Relaxed structures: Ibam SiS2(010) on Fm-3m KH(100)

1 cell of SiS2(010) on 2 of KH(100), with [100] along [001]; the film is strained by +1.8% and +0.8% in the plane and −1.4% along its normal. The learned potential PET-MAD placed the film on the substrate, for up to three pairs of terminations. DFT then relaxed up to 6 Å on each side of the interface, with the rest of the substrate held and the rest of the film rigid, and the same atoms of each slab alone.

The interface (14 H, 14 K, 16 S and 8 Si atoms), relaxed in r2SCAN+rVV10:
52
Lattice="3.9764 3.9764 0 -3.9764 3.9764 0 0 0 50.4" pbc="T T F"
K 0 0 7.014
K 0 3.976 7.014
H 1.983 1.987 7.06
H 1.983 5.963 7.06
H -0.002 0.004 9.824
K -1.979 1.996 9.827
H -0.002 3.98 9.824
K -1.979 5.973 9.827
K 0 0 12.634
H -1.988 1.988 12.634
H 1.988 1.988 12.634
K 0 3.976 12.634
H 0 0 15.446
K -1.988 1.988 15.446
K 1.988 1.988 15.446
H 0 3.976 15.446
K 0 0 18.258
H -1.988 1.988 18.258
H 1.988 1.988 18.258
K 0 3.976 18.258
H 0.005 0.009 21.073
K -1.984 1.997 21.059
K 1.993 1.997 21.079
H 0.004 3.986 21.082
H -1.982 2.003 23.805
K 0.009 0.015 23.886
H 1.995 2.004 23.896
K 0.007 3.991 23.906
S -2.137 3.837 26.971
S 2.216 4.196 26.973
Si 0.04 0.041 28.12
Si -1.948 2.029 28.102
S -0.133 1.864 29.227
S 0.214 6.172 29.228
S 1.86 3.851 31.696
S -1.78 4.189 31.695
Si 2.026 2.03 32.808
Si 0.04 4.02 32.807
S 0.206 2.2 33.917
S -0.133 5.837 33.921
S -2.117 3.851 36.375
S 2.196 4.189 36.374
Si 0.04 0.043 37.486
Si -1.951 2.03 37.487
S -0.133 1.861 38.6
S 0.206 6.177 38.596
S 1.846 3.838 41.13
S -1.774 4.193 41.13
Si 2.023 2.027 42.256
Si 0.035 4.015 42.255
S 0.22 2.213 43.393
S -0.155 5.813 43.401

The strained slab of Ibam SiS2(010) alone (16 S and 8 Si atoms), relaxed in r2SCAN+rVV10:
24
Lattice="3.9764 3.9764 0 -3.9764 3.9764 0 0 0 30.24" pbc="T T F"
S -2.14 3.831 6.865
S 2.212 4.209 6.871
Si 0.038 0.046 8.01
Si -1.951 2.034 8.011
S -0.139 1.858 9.135
S 0.216 6.19 9.137
S 1.86 3.856 11.67
S -1.78 4.194 11.669
Si 2.026 2.035 12.782
Si 0.04 4.025 12.781
S 0.206 2.205 13.892
S -0.133 5.842 13.896
S -2.116 3.856 16.349
S 2.197 4.194 16.348
Si 0.04 0.048 17.46
Si -1.95 2.035 17.461
S -0.133 1.866 18.575
S 0.206 6.182 18.571
S 1.846 3.843 21.104
S -1.774 4.198 21.105
Si 2.023 2.032 22.23
Si 0.036 4.02 22.23
S 0.22 2.218 23.367
S -0.155 5.818 23.375
